Relaxed point defects in Ge2Li4CdTeSe6 (Cc)

Each is one defect in a periodic cell, named by the atoms that it adds and removes. Nearby atoms may have rearranged, and its site needn't be the most stable one. Unless it was free, the lattice is the bulk crystal's, which may come from another functional.

Ge in place of one Te atom (Cd4Ge9Li16Se24Te3, charge -2), relaxed in r2SCAN+rVV10:
56
Lattice="-9.1688 -3.5419 -0.0214 0.7462 0 -10.7189 9.1688 -10.6257 0.0214" pbc="T T T"
Ge 0.923 -11.824 -10.634
Se -5.079 -4.594 -10.457
Se 3.952 -8.266 -10.285
Ge 4.647 -5.999 -10.11
Ge -4.703 -2.253 -10.062
Se 7.949 -9.227 -9.933
Se -1.209 -5.773 -9.875
Cd -0.745 -8.376 -9.405
Cd -0.84 -1.125 -9.344
Ge 2.675 -11.664 -8.951
Te 2.616 -4.641 -9.012
Se -2.953 -9.309 -8.325
Li -5.943 -5.451 -8.32
Se -2.956 -2.235 -8.339
Li 3.19 -9.239 -8.154
Li 6.968 -8.143 -7.801
Li -2.247 -4.554 -7.786
Se 1.03 -1.062 -7.353
Se 1.007 -8.264 -7.331
Li 1.827 -12.914 -6.779
Li 1.752 -5.965 -6.693
Se 5.09 -9.415 -6.567
Se -4.123 -5.892 -6.629
Li 5.596 -11.859 -6.124
Li -3.592 -8.307 -6.093
Se -0.248 -4.527 -6.097
Se -0.274 -11.644 -6.042
Ge 0.304 -2.294 -5.481
Ge 0.279 -9.44 -5.434
Se 3.65 -6.041 -5.075
Se -5.483 -2.488 -5.094
Ge -4.867 -4.707 -4.768
Ge 4.299 -8.264 -4.717
Se -1.609 -8.406 -4.461
Se -1.605 -1.328 -4.489
Cd -1.076 -5.843 -3.951
Cd 8.055 -9.392 -3.843
Te 2.226 -9.526 -3.659
Te 2.23 -2.407 -3.669
Se -3.314 -4.898 -2.966
Li 2.927 -12.221 -2.861
Se 5.797 -8.417 -2.881
Li 2.909 -5.053 -2.906
Li -2.568 -2.542 -2.369
Li -2.572 -9.629 -2.348
Se 0.713 -12.98 -1.974
Se 0.727 -5.907 -1.963
Se -4.451 -8.328 -1.264
Li -7.739 -4.633 -1.282
Se 4.755 -11.912 -1.239
Li 1.369 -8.251 -1.244
Se -0.611 -9.671 -0.766
Li 5.104 -9.52 -0.671
Li -3.991 -5.905 -0.735
Se -0.588 -2.529 -0.709
Ge -0.048 -4.724 -0.059

Ge in place of one Li atom (Cd4Ge9Li15Se24Te4, charge +3), loosely relaxed in r2SCAN+rVV10:
56
Lattice="-9.1688 -3.5419 -0.0214 0.7462 0 -10.7189 9.1688 -10.6257 0.0214" pbc="T T T"
Se 3.979 -8.115 -10.355
Se -5.092 -4.592 -10.31
Ge 4.639 -5.895 -10.1
Ge -4.665 -2.348 -10.066
Se 7.924 -9.252 -9.876
Se -1.213 -5.738 -9.914
Cd -0.79 -8.32 -9.391
Cd -0.676 -1.138 -9.425
Te 2.525 -11.692 -8.981
Te 2.594 -4.638 -9.019
Se -2.971 -9.298 -8.335
Li 3.166 -9.076 -8.25
Li -5.976 -5.594 -8.227
Se -2.902 -2.218 -8.194
Li 7.04 -8.062 -7.797
Li -2.148 -4.697 -7.751
Se 1.027 -1.097 -7.363
Se 0.989 -8.264 -7.345
Li 1.744 -12.971 -6.67
Li 1.782 -5.999 -6.704
Se -4.084 -5.945 -6.659
Se 5.096 -9.568 -6.558
Ge 5.675 -11.84 -6.087
Se -0.263 -11.63 -6.068
Li -3.517 -8.363 -6.075
Se -0.228 -4.569 -6.06
Ge 0.329 -2.375 -5.554
Ge 0.257 -9.406 -5.446
Se 3.744 -6.191 -5.162
Se -5.337 -2.398 -5.147
Ge -4.758 -4.799 -4.804
Ge 4.238 -8.36 -4.561
Se -1.664 -1.293 -4.516
Se -1.612 -8.434 -4.431
Cd 8.102 -9.219 -3.854
Cd -1.078 -5.894 -3.89
Te -6.984 -5.755 -3.719
Te 2.159 -9.557 -3.614
Li 2.947 -5.049 -2.996
Se -3.339 -4.896 -2.953
Li 2.943 -12.114 -2.786
Se 5.811 -8.546 -2.834
Li -2.675 -9.657 -2.366
Li -2.683 -2.582 -2.265
Se 0.729 -13.041 -1.952
Se 0.766 -5.838 -2.006
Se -4.495 -8.288 -1.262
Li 1.376 -8.142 -1.264
Li -7.765 -4.68 -1.16
Se 4.734 -11.82 -1.06
Se -0.624 -9.612 -0.804
Se -0.628 -2.534 -0.769
Li -3.992 -5.911 -0.708
Li 5.092 -9.388 -0.59
Ge -0.098 -11.782 -0.131
Ge -0.039 -4.735 -0.095

Ge in place of one Li atom (Cd4Ge9Li15Se24Te4, charge +1), relaxed in r2SCAN+rVV10:
56
Lattice="-9.1688 -3.5419 -0.0214 0.7462 0 -10.7189 9.1688 -10.6257 0.0214" pbc="T T T"
Se 4.022 -8.113 -10.436
Se -5.042 -4.612 -10.274
Se -1.018 -5.863 -10.071
Ge 4.712 -5.916 -10.118
Ge -4.515 -2.356 -10.043
Se 7.967 -9.296 -9.84
Cd -0.683 -8.443 -9.359
Cd -0.689 -1.227 -9.36
Te 2.651 -4.642 -9.074
Te 2.608 -11.729 -8.973
Se -2.93 -9.276 -8.331
Li 3.272 -9.033 -8.248
Li -6.004 -5.564 -8.188
Se -2.922 -2.166 -8.21
Ge -2.408 -4.715 -7.905
Li 6.944 -8.102 -7.724
Se 1.041 -8.264 -7.337
Se 1.006 -1.13 -7.289
Li 1.691 -5.937 -6.743
Li 1.74 -13.006 -6.617
Se 5.086 -9.452 -6.613
Se -4.266 -5.91 -6.434
Se -0.267 -11.61 -6.063
Li -3.564 -8.356 -6.076
Se -0.393 -4.494 -6.137
Li 5.518 -11.821 -5.927
Ge 0.306 -9.418 -5.427
Ge 0.211 -2.28 -5.411
Se 3.64 -6.054 -5.172
Se -5.571 -2.472 -5
Ge 4.287 -8.265 -4.781
Ge -4.995 -4.677 -4.589
Se -1.608 -8.421 -4.477
Se -1.651 -1.285 -4.419
Cd 8.064 -9.339 -3.884
Cd -1.21 -5.868 -3.949
Te 2.233 -9.492 -3.666
Te 2.133 -2.49 -3.618
Li 3.039 -5.104 -2.979
Se 5.801 -8.414 -2.947
Se -3.372 -4.841 -2.882
Li 2.898 -12.103 -2.804
Li -2.579 -9.634 -2.375
Li -2.599 -2.507 -2.333
Se 0.794 -5.846 -2.174
Se 0.74 -13.061 -1.952
Se -4.419 -8.278 -1.259
Li 1.394 -8.143 -1.348
Li -7.679 -4.703 -1.223
Se 4.731 -11.829 -1.127
Se -0.555 -9.675 -0.786
Se -0.576 -2.534 -0.75
Li 5.19 -9.385 -0.692
Li -3.948 -5.9 -0.694
Ge 0.09 -4.736 -0.232
Ge -0.027 -11.86 -0.087

Ge in place of one Cd atom (Cd3Ge9Li16Se24Te4, charge +2), loosely relaxed in r2SCAN+rVV10:
56
Lattice="-9.1688 -3.5419 -0.0214 0.7462 0 -10.7189 9.1688 -10.6257 0.0214" pbc="T T T"
Ge 0.671 -4.75 -10.615
Se 3.954 -8.099 -10.481
Se -5.031 -4.54 -10.415
Ge -4.456 -2.308 -10.224
Ge 4.667 -5.914 -10.117
Se 8.067 -9.547 -9.79
Se -1.243 -5.801 -9.811
Cd -0.765 -8.4 -9.25
Ge -0.731 -1.227 -9.244
Te 2.716 -11.692 -9.027
Te 2.649 -4.639 -8.945
Se -2.754 -2.101 -8.391
Se -2.986 -9.392 -8.314
Li -5.92 -5.504 -8.312
Li 3.28 -8.949 -8.244
Li -2.216 -4.605 -7.745
Li 6.89 -8.166 -7.616
Se 0.896 -1.208 -7.452
Se 1.047 -8.241 -7.317
Li 1.714 -13.009 -6.754
Se -4.112 -5.883 -6.659
Se 5.021 -9.477 -6.563
Li 1.791 -5.966 -6.594
Se -0.24 -11.607 -6.086
Li -3.57 -8.3 -6.086
Se -0.283 -4.595 -6.075
Li 5.64 -11.81 -5.978
Ge 0.311 -9.405 -5.417
Ge 0.208 -2.417 -5.415
Se -5.508 -2.501 -5.246
Se 3.71 -6.048 -5.034
Ge -4.873 -4.695 -4.821
Ge 4.282 -8.28 -4.704
Se -1.604 -8.438 -4.448
Se -1.583 -1.321 -4.408
Cd 8.076 -9.337 -3.93
Cd -1.201 -5.883 -3.927
Te 2.229 -2.444 -3.754
Te 2.189 -9.469 -3.605
Li 2.924 -12.132 -3.026
Se -3.39 -4.826 -2.972
Se 5.834 -8.49 -2.911
Li 2.923 -5.122 -2.872
Li -2.678 -9.665 -2.421
Li -2.603 -2.513 -2.354
Se 0.774 -13.06 -2.014
Se 0.623 -5.669 -1.935
Se 4.732 -11.76 -1.298
Li 1.205 -8.11 -1.299
Li -7.681 -4.704 -1.325
Se -4.453 -8.259 -1.237
Se -0.731 -9.799 -0.675
Li 5.149 -9.384 -0.661
Li -3.934 -5.875 -0.75
Se -0.675 -2.402 -0.449
Ge 0.098 -11.913 -0.104

Ge in place of one Cd atom (Cd3Ge9Li16Se24Te4, charge +1, atomic moments summing to 0.7 μB), relaxed in r2SCAN+rVV10:
56
Lattice="-9.1688 -3.5419 -0.0214 0.7462 0 -10.7189 9.1688 -10.6257 0.0214" pbc="T T T"
Se 4 -8.113 -10.42
Se -5.081 -4.551 -10.401
Ge -4.478 -2.323 -10.163
Ge 4.671 -5.908 -10.089
Se 7.975 -9.316 -9.822
Se -1.227 -5.767 -9.832
Cd -0.758 -8.348 -9.305
Ge -0.741 -1.184 -9.323
Te 2.652 -11.699 -9.015
Te 2.625 -4.644 -8.992
Se -2.829 -2.119 -8.366
Se -2.959 -9.34 -8.31
Li -5.952 -5.5 -8.27
Li 3.269 -9.009 -8.221
Li -2.211 -4.568 -7.741
Li 6.913 -8.129 -7.647
Se 0.913 -1.211 -7.366
Se 1.04 -8.249 -7.326
Li 1.726 -13.052 -6.719
Se 5.059 -9.471 -6.57
Li 1.777 -5.961 -6.629
Se -4.113 -5.877 -6.638
Se -0.24 -11.624 -6.078
Li -3.584 -8.291 -6.092
Se -0.264 -4.577 -6.059
Li 5.623 -11.842 -5.995
Ge 0.304 -9.42 -5.428
Ge 0.254 -2.396 -5.381
Se -5.517 -2.517 -5.171
Se 3.696 -6.051 -5.057
Ge -4.879 -4.721 -4.778
Ge 4.294 -8.278 -4.725
Se -1.612 -8.446 -4.473
Se -1.591 -1.332 -4.407
Cd 8.066 -9.366 -3.923
Cd -1.168 -5.888 -3.943
Te 2.238 -2.46 -3.675
Te 2.219 -9.501 -3.642
Li 2.924 -12.156 -2.96
Se -3.362 -4.859 -2.955
Se 5.831 -8.456 -2.919
Li 2.913 -5.141 -2.88
Li -2.65 -9.636 -2.397
Li -2.604 -2.531 -2.359
Se 0.733 -13.011 -1.982
Se 0.665 -5.86 -1.967
Se 4.727 -11.783 -1.253
Li 1.348 -8.184 -1.3
Li -7.729 -4.68 -1.308
Se -4.47 -8.271 -1.233
Se -0.649 -9.659 -0.734
Li 5.158 -9.381 -0.682
Li -3.957 -5.872 -0.722
Se -0.633 -2.527 -0.64
Ge 0.005 -11.823 -0.101
Ge -0.055 -4.773 -0.015

Cd in place of one Li atom (Cd9Ge16Li31Se48Te8, charge +1), loosely relaxed in r2SCAN+rVV10:
112
Lattice="0.7462 7.0838 -10.7189 0.7462 -7.0838 -10.7189 -18.3376 0 -0.0429" pbc="T T T"
Te -5.806 -1.102 -19.738
Se -11.319 1.227 -19.109
Li -5.158 1.558 -18.963
Li -10.613 -1.111 -18.474
Se -16.552 -1.19 -18.101
Li -15.878 1.112 -17.458
Li -6.646 -2.416 -17.391
Se -12.527 -2.352 -17.345
Se -3.346 1.191 -17.31
Li -2.855 -1.213 -16.775
Se -8.671 -0.999 -16.808
Cd -12.01 2.343 -16.799
Se 0.493 2.546 -16.801
Ge 1.032 -2.343 -16.155
Ge -8.083 1.187 -16.171
Se -4.76 -2.497 -15.787
Se -14.023 1.002 -15.777
Ge -13.293 -1.228 -15.473
Ge -4.126 2.371 -15.47
Se -0.857 -1.337 -15.187
Se -9.955 2.228 -15.113
Cd -9.529 -2.328 -14.678
Cd -0.398 1.235 -14.68
Te -15.377 -2.422 -14.404
Te -6.183 1.095 -14.378
Te -15.362 4.635 -14.426
Se -11.75 -1.332 -13.684
Se -2.606 2.207 -13.653
Li -14.708 -5.079 -13.627
Se -2.598 -4.877 -13.648
Li -5.514 -1.567 -13.607
Li -14.719 2.008 -13.582
Li -1.86 -2.531 -13.088
Li -11.033 0.997 -13.05
Li -1.864 4.553 -13.088
Se -7.726 -2.379 -12.704
Se -16.924 1.172 -12.733
Se -7.716 4.71 -12.703
Li -16.205 5.954 -12.059
Se -12.881 -4.748 -11.969
Li -7.009 -4.677 -12.036
Li -16.202 -1.112 -12.038
Se -12.884 2.347 -11.971
Li -7.021 2.408 -12.021
Se -3.709 -1.198 -11.945
Se -3.707 5.89 -11.942
Se -9.028 -6.1 -11.477
Se -9.031 0.984 -11.463
Se 0.131 4.534 -11.455
Li -3.227 -5.872 -11.409
Se 0.138 -2.549 -11.443
Li -12.391 -2.335 -11.443
Li -3.232 1.209 -11.412
Li -12.393 4.746 -11.432
Ge 0.673 -4.749 -10.797
Ge -8.466 -1.206 -10.804
Ge 0.67 2.34 -10.787
Ge -8.467 5.88 -10.8
Se -14.289 -1.044 -10.459
Se -5.135 -4.591 -10.417
Se -5.135 2.499 -10.421
Se -14.313 6.023 -10.449
Ge -13.709 -5.921 -10.149
Ge -4.496 -2.372 -10.103
Ge -13.67 1.177 -10.123
Ge -4.494 4.716 -10.101
Se -10.387 -2.202 -9.862
Se -10.378 4.863 -9.875
Se -1.217 -5.747 -9.825
Se -1.229 1.341 -9.83
Cd -9.874 -4.755 -9.375
Cd -0.779 -1.233 -9.337
Cd -9.911 2.295 -9.34
Cd -0.768 5.835 -9.338
Te -15.733 2.426 -9.057
Te -15.732 -4.645 -9.038
Te -6.553 -1.108 -9.022
Se -2.968 -2.214 -8.294
Li -15.136 -1.983 -8.325
Se -12.132 1.345 -8.321
Se -2.967 4.875 -8.292
Li -15.097 5.074 -8.28
Li -5.898 1.555 -8.246
Li -11.329 -0.975 -7.786
Li -2.241 -4.56 -7.732
Li -2.235 2.526 -7.729
Se -17.31 -1.168 -7.379
Se -8.114 2.376 -7.351
Se -8.13 -4.702 -7.343
Li -7.383 -2.411 -6.67
Se -13.277 -2.23 -6.668
Li -16.58 1.123 -6.701
Se -4.086 1.193 -6.591
Li -3.594 -1.21 -6.057
Se -9.394 -0.99 -6.11
Li -12.756 2.327 -6.081
Se -0.244 2.541 -6.08
Ge 0.29 -2.339 -5.438
Ge -8.846 1.211 -5.447
Se -5.502 -2.493 -5.065
Se -14.68 1.056 -5.088
Ge -14.068 -1.154 -4.727
Ge -4.867 2.368 -4.747
Se -1.595 -1.336 -4.463
Se -10.764 2.195 -4.494
Cd -10.246 -2.23 -3.957
Cd -1.139 1.24 -3.958
Te -6.926 1.106 -3.672
Se -12.505 -1.357 -2.96
Li -6.255 -1.547 -2.89
Li -11.765 1.006 -2.395
Se -17.659 1.169 -2.017

Li in place of one Cd atom (Cd7Ge16Li33Se48Te8, charge -1), relaxed in r2SCAN+rVV10:
112
Lattice="0.7462 7.0838 -10.7189 0.7462 -7.0838 -10.7189 -18.3376 0 -0.0429" pbc="T T T"
Te -5.828 -1.1 -19.755
Se -11.302 1.438 -19.102
Li -5.231 1.577 -18.946
Li -10.653 -0.919 -18.5
Se -16.539 -1.17 -18.096
Li -6.669 -2.408 -17.389
Li -15.808 1.131 -17.421
Se -12.491 -2.317 -17.34
Se -3.369 1.209 -17.317
Li -2.86 -1.199 -16.786
Se -8.679 -0.993 -16.808
Li -11.992 2.31 -16.843
Se 0.508 2.544 -16.798
Ge -8.12 1.222 -16.198
Ge 1.058 -2.334 -16.145
Se -4.76 -2.492 -15.786
Se -13.92 1.053 -15.807
Ge -13.272 -1.162 -15.484
Ge -4.146 2.365 -15.456
Se -0.851 -1.329 -15.196
Se -10.024 2.203 -15.198
Cd -9.529 -2.301 -14.681
Cd -0.393 1.244 -14.673
Te -15.346 -2.43 -14.419
Te -6.195 1.113 -14.398
Te -15.347 4.664 -14.415
Li -14.718 -5.101 -13.651
Se -2.599 -4.87 -13.651
Se -11.758 -1.332 -13.667
Se -2.595 2.214 -13.655
Li -5.529 -1.537 -13.609
Li -14.691 1.997 -13.635
Li -1.852 -2.523 -13.089
Li -11.005 1.016 -13.1
Li -1.855 4.56 -13.089
Se -7.728 -2.353 -12.704
Se -16.909 1.174 -12.738
Se -7.743 4.686 -12.706
Li -16.182 -1.125 -12.055
Se -12.922 -4.728 -12.009
Li -7.08 -4.666 -11.979
Se -12.879 2.345 -11.971
Li -7.015 2.404 -12.027
Li -16.173 5.971 -12.043
Se -3.71 -1.206 -11.944
Se -3.719 5.88 -11.948
Se -9.02 0.994 -11.46
Se -9.068 -6.07 -11.399
Li -3.235 -5.875 -11.414
Se 0.141 -2.544 -11.448
Li -12.32 -2.357 -11.396
Li -3.227 1.206 -11.423
Se 0.147 4.54 -11.447
Li -12.383 4.761 -11.432
Ge 0.699 -4.739 -10.776
Ge -8.536 -1.224 -10.789
Ge 0.693 2.342 -10.788
Ge -8.505 5.921 -10.844
Se -14.282 -1.053 -10.46
Se -5.135 -4.591 -10.409
Se -5.122 2.493 -10.414
Se -14.282 6.06 -10.442
Ge -13.597 -5.89 -10.106
Ge -4.521 -2.365 -10.092
Ge -13.65 1.164 -10.124
Ge -4.52 4.724 -10.092
Se -1.219 -5.742 -9.835
Se -10.334 -2.312 -9.825
Se -1.215 1.337 -9.838
Se -10.38 4.876 -9.849
Li -9.903 -4.797 -9.359
Cd -9.914 2.313 -9.36
Cd -0.758 -1.24 -9.329
Cd -0.76 5.853 -9.328
Te -15.713 -4.65 -9.053
Te -15.721 2.432 -9.05
Te -6.566 -1.096 -9.023
Se -2.96 -2.212 -8.295
Li -15.066 -1.994 -8.282
Se -12.12 1.316 -8.317
Se -2.959 4.872 -8.296
Li -15.057 5.109 -8.277
Li -5.91 1.545 -8.245
Li -11.362 -1.057 -7.801
Li -2.236 -4.564 -7.726
Li -2.23 2.523 -7.73
Se -8.218 -4.72 -7.388
Se -17.289 -1.172 -7.377
Se -8.122 2.367 -7.34
Li -7.418 -2.47 -6.691
Li -16.571 1.126 -6.703
Se -13.252 -2.345 -6.618
Se -4.091 1.201 -6.583
Li -3.612 -1.215 -6.061
Se -9.404 -1.001 -6.095
Li -12.761 2.348 -6.091
Se -0.241 2.55 -6.08
Ge 0.31 -2.34 -5.426
Ge -8.872 1.198 -5.44
Se -5.52 -2.499 -5.068
Se -14.676 1.053 -5.107
Ge -14.021 -1.163 -4.775
Ge -4.888 2.369 -4.737
Se -1.598 -1.332 -4.478
Se -10.775 2.208 -4.489
Cd -10.285 -2.322 -3.97
Cd -1.138 1.243 -3.955
Te -6.945 1.125 -3.649
Se -12.501 -1.317 -2.962
Li -6.292 -1.549 -2.89
Li -11.747 1.031 -2.349
Se -17.669 1.171 -2.015
